Relaxed crystal structures

NaGaSnP2 (P63mc), relaxed in HSE06:
{"group": "P6_3mc", "cell": {"a": 3.857, "c": 17.903}, "sites": [["Na", "2a", 0, 0, 0], ["P", "2b", "1/3", "2/3", 0.1131], ["Ga", "2b", "1/3", "2/3", 0.6589], ["Sn", "2b", "1/3", "2/3", 0.8101], ["P", "2b", "1/3", "2/3", 0.3801]]}

NaGaSnN2 (P63mc), relaxed in HSE06:
{"group": "P6_3mc", "cell": {"a": 3.233, "c": 15.93}, "sites": [["Na", "2a", 0, 0, 0], ["N", "2b", "1/3", "2/3", 0.1142], ["Ga", "2b", "1/3", "2/3", 0.651], ["Sn", "2b", "1/3", "2/3", 0.8261], ["N", "2b", "1/3", "2/3", 0.3901]]}

NaGa3SnP4 (P3m1), relaxed in HSE06:
{"group": "P3m1", "cell": {"a": 3.864, "c": 15.285}, "sites": [["Na", "1a", 0, 0, 0], ["P", "1b", "1/3", "2/3", 0.1246], ["Ga", "1c", "2/3", "1/3", 0.18], ["P", "1c", "2/3", "1/3", 0.3366], ["Ga", "1a", 0, 0, 0.3861], ["P", "1a", 0, 0, 0.5432], ["Ga", "1b", "1/3", "2/3", 0.5936], ["Sn", "1b", "1/3", "2/3", 0.7694], ["P", "1c", "2/3", "1/3", 0.85]]}

NaGaSnP2 (R3m), relaxed in HSE06:
{"group": "R3m", "cell": {"a": 3.866, "c": 26.822}, "sites": [["Na", "3a", 0, 0, 0], ["P", "3a", 0, 0, 0.7422], ["Ga", "3a", 0, 0, 0.4394], ["Sn", "3a", 0, 0, 0.54], ["P", "3a", 0, 0, 0.2532]]}

KGa5SnP6 (P3m1), relaxed in HSE06:
{"group": "P3m1", "cell": {"a": 3.879, "c": 22.283}, "sites": [["K", "1a", 0, 0, 0], ["P", "1b", "1/3", "2/3", 0.1003], ["Ga", "1c", "2/3", "1/3", 0.1378], ["P", "1c", "2/3", "1/3", 0.2449], ["Ga", "1a", 0, 0, 0.2787], ["P", "1a", 0, 0, 0.3862], ["Ga", "1b", "1/3", "2/3", 0.4202], ["P", "1b", "1/3", "2/3", 0.5278], ["Ga", "1c", "2/3", "1/3", 0.5617], ["P", "1c", "2/3", "1/3", 0.6693], ["Ga", "1a", 0, 0, 0.7035], ["Sn", "1a", 0, 0, 0.8243], ["P", "1c", "2/3", "1/3", 0.8792]]}

KGa5SnP6 (R3m), relaxed in HSE06:
{"group": "R3m", "cell": {"a": 3.881, "c": 66.77}, "sites": [["K", "3a", 0, 0, 0], ["P", "3a", 0, 0, 0.3669], ["Ga", "3a", 0, 0, 0.7128], ["P", "3a", 0, 0, 0.7485], ["Ga", "3a", 0, 0, 0.0932], ["P", "3a", 0, 0, 0.1291], ["Ga", "3a", 0, 0, 0.4738], ["P", "3a", 0, 0, 0.5097], ["Ga", "3a", 0, 0, 0.8544], ["P", "3a", 0, 0, 0.8903], ["Ga", "3a", 0, 0, 0.2351], ["Sn", "3a", 0, 0, 0.2753], ["P", "3a", 0, 0, 0.6269]]}

KGa5SnAsP5 (P3m1), relaxed in HSE06:
{"group": "P3m1", "cell": {"a": 3.898, "c": 22.401}, "sites": [["K", "1a", 0, 0, 0], ["P", "1b", "1/3", "2/3", 0.0994], ["Ga", "1c", "2/3", "1/3", 0.1364], ["P", "1c", "2/3", "1/3", 0.243], ["Ga", "1a", 0, 0, 0.2763], ["P", "1a", 0, 0, 0.3833], ["Ga", "1b", "1/3", "2/3", 0.4168], ["P", "1b", "1/3", "2/3", 0.5238], ["Ga", "1c", "2/3", "1/3", 0.5573], ["P", "1c", "2/3", "1/3", 0.6644], ["Ga", "1a", 0, 0, 0.6981], ["Sn", "1a", 0, 0, 0.8181], ["As", "1c", "2/3", "1/3", 0.8774]]}

RbGa5SnP6 (P3m1), relaxed in HSE06:
{"group": "P3m1", "cell": {"a": 3.883, "c": 22.584}, "sites": [["Rb", "1a", 0, 0, 0], ["P", "1b", "1/3", "2/3", 0.106], ["Ga", "1c", "2/3", "1/3", 0.1428], ["P", "1c", "2/3", "1/3", 0.2485], ["Ga", "1a", 0, 0, 0.2818], ["P", "1a", 0, 0, 0.388], ["Ga", "1b", "1/3", "2/3", 0.4215], ["P", "1b", "1/3", "2/3", 0.5276], ["Ga", "1c", "2/3", "1/3", 0.5611], ["P", "1c", "2/3", "1/3", 0.6673], ["Ga", "1a", 0, 0, 0.7011], ["Sn", "1a", 0, 0, 0.8202], ["P", "1c", "2/3", "1/3", 0.8742]]}

KGa4AlSnP6 (P3m1), relaxed in HSE06:
{"group": "P3m1", "cell": {"a": 3.88, "c": 22.289}, "sites": [["K", "1a", 0, 0, 0], ["P", "1b", "1/3", "2/3", 0.1003], ["Ga", "1c", "2/3", "1/3", 0.1377], ["P", "1c", "2/3", "1/3", 0.2448], ["Ga", "1a", 0, 0, 0.2786], ["P", "1a", 0, 0, 0.3866], ["Al", "1b", "1/3", "2/3", 0.4202], ["P", "1b", "1/3", "2/3", 0.5277], ["Ga", "1c", "2/3", "1/3", 0.5618], ["P", "1c", "2/3", "1/3", 0.6693], ["Ga", "1a", 0, 0, 0.7035], ["Sn", "1a", 0, 0, 0.8242], ["P", "1c", "2/3", "1/3", 0.879]]}

KGa3Al2SnP6 (P3m1), relaxed in HSE06:
{"group": "P3m1", "cell": {"a": 3.881, "c": 22.287}, "sites": [["K", "1a", 0, 0, 0], ["P", "1b", "1/3", "2/3", 0.1002], ["Ga", "1c", "2/3", "1/3", 0.1377], ["P", "1c", "2/3", "1/3", 0.2447], ["Ga", "1a", 0, 0, 0.2787], ["P", "1a", 0, 0, 0.3866], ["Al", "1b", "1/3", "2/3", 0.4203], ["P", "1b", "1/3", "2/3", 0.5282], ["Al", "1c", "2/3", "1/3", 0.5619], ["P", "1c", "2/3", "1/3", 0.6694], ["Ga", "1a", 0, 0, 0.7038], ["Sn", "1a", 0, 0, 0.8243], ["P", "1c", "2/3", "1/3", 0.8791]]}

KGa3Al2SnP6 (P63mc), relaxed in HSE06:
{"group": "P6_3mc", "cell": {"a": 3.883, "c": 44.482}, "sites": [["K", "2b", "1/3", "2/3", 0], ["P", "2b", "1/3", "2/3", 0.5502], ["Ga", "2a", 0, 0, 0.069], ["P", "2a", 0, 0, 0.1226], ["Ga", "2b", "1/3", "2/3", 0.1396], ["P", "2b", "1/3", "2/3", 0.1937], ["Al", "2b", "1/3", "2/3", 0.7105], ["P", "2b", "1/3", "2/3", 0.7646], ["Al", "2a", 0, 0, 0.2814], ["P", "2a", 0, 0, 0.3353], ["Ga", "2b", "1/3", "2/3", 0.3525], ["Sn", "2b", "1/3", "2/3", 0.4129], ["P", "2a", 0, 0, 0.4402]]}

KGa3Al2SnP6 (R3m), relaxed in HSE06:
{"group": "R3m", "cell": {"a": 3.888, "c": 66.893}, "sites": [["K", "3a", 0, 0, 0], ["P", "3a", 0, 0, 0.3675], ["Ga", "3a", 0, 0, 0.7131], ["P", "3a", 0, 0, 0.7492], ["Al", "3a", 0, 0, 0.0934], ["P", "3a", 0, 0, 0.1296], ["Al", "3a", 0, 0, 0.4739], ["P", "3a", 0, 0, 0.51], ["Ga", "3a", 0, 0, 0.8544], ["P", "3a", 0, 0, 0.8903], ["Sn", "3a", 0, 0, 0.2418], ["Ga", "3a", 0, 0, 0.283], ["P", "3a", 0, 0, 0.6273]]}
